Relaxed structures: In0.3125Ga0.6875As0.75Sb0.25/In0.125Al0.5625Ga0.3125As0.375Sb0.625 on InP(001)

Each layer is strained to the substrate's lattice, and an alloy is one quasirandom cell.

A superlattice of the two layers (Al14As25Ga22In12Sb23), relaxed in r2SCAN:
96
Lattice="8.3226 0 0 0 8.3226 0 0 0 36.1537" pbc="T T T"
Ga 4.192 0.052 0.684
Ga 4.076 4.101 0.724
In 8.268 0.03 0.787
Ga 0.091 4.132 0.766
As 2.212 0.066 2.098
As 2.102 4.092 2.168
Sb 6.221 4.212 2.231
As 6.082 8.272 2.228
In 2.21 6.279 3.612
Ga 6.084 6.355 3.732
In 2.137 2.029 3.791
In 6.194 1.973 3.856
Sb 8.251 6.393 5.165
As 0.02 1.891 5.31
As 4.211 6.299 5.312
As 4.149 2.053 5.448
In 8.312 4.089 6.648
Ga 4.177 4.204 6.64
Ga 4.163 8.315 6.824
Ga 0.002 0.033 6.885
As 2.095 0 8.223
As 6.231 0.01 8.243
Sb 2.18 4.175 8.275
Sb 6.146 4.162 8.297
Ga 2.126 1.97 9.697
Ga 6.2 1.979 9.719
Ga 2.111 6.364 9.691
Ga 6.215 6.351 9.706
As 0.005 2.098 11.007
As 0.013 6.229 10.989
As 4.16 1.999 11.117
As 4.15 6.322 11.099
Ga 0.059 4.177 12.337
Ga 4.102 4.161 12.349
Ga 4.16 8.319 12.567
In 8.303 8.307 12.576
As 2.084 4.16 13.731
Sb 6.237 4.229 13.859
As 2.18 0.004 13.976
As 6.122 8.248 14.037
In 2.103 2.162 15.424
In 2.166 6.164 15.412
In 6.225 2.04 15.546
Ga 6.135 6.283 15.47
As 0.041 2.104 17.04
As 4.24 6.191 17.018
Sb 8.232 6.232 17.017
As 4.125 2.126 17.066
Al 4.146 0 18.295
Al 0.038 0.12 18.445
Al 8.234 4.049 18.505
Ga 4.229 4.151 18.466
Sb 6.199 0.123 19.897
As 6.222 4.028 19.896
Sb 2.147 0.002 19.991
Sb 2.093 4.158 20.011
In 6.223 6.139 21.397
Ga 6.173 2.181 21.503
Al 2.129 2.07 21.604
Al 2.118 6.253 21.58
Sb 8.271 2.036 23.056
Sb 0.03 6.307 23.1
Sb 4.195 2.125 23.221
Sb 4.152 6.206 23.206
Al 8.194 0.005 24.712
Ga 4.275 8.307 24.72
In 0.005 4.17 24.801
Ga 4.174 4.187 24.839
Sb 2.082 8.296 26.176
As 6.238 8.277 26.196
As 2.177 4.222 26.271
As 6.161 4.19 26.273
Ga 6.22 2.06 27.514
Al 2.101 2.191 27.574
Al 6.225 6.239 27.664
Al 2.103 6.162 27.769
Sb 4.183 2.067 29.115
Sb 8.3 2.106 29.075
As 4.201 6.211 29.113
As 8.288 6.193 29.072
Al 0.002 8.205 30.484
Ga 4.265 4.225 30.589
Al 8.219 4.254 30.602
Al 4.167 8.195 30.55
As 6.237 4.136 32.036
Sb 6.265 0.044 32.087
Sb 2.098 4.191 32.081
Sb 2.065 8.28 32.106
Al 2.081 2.083 33.646
Ga 6.24 2.211 33.562
In 6.228 6.132 33.693
Al 2.105 6.23 33.716
Sb 4.192 2.099 35.204
Sb 8.29 2.174 35.193
Sb 0.09 6.153 35.331
Sb 4.083 6.222 35.392
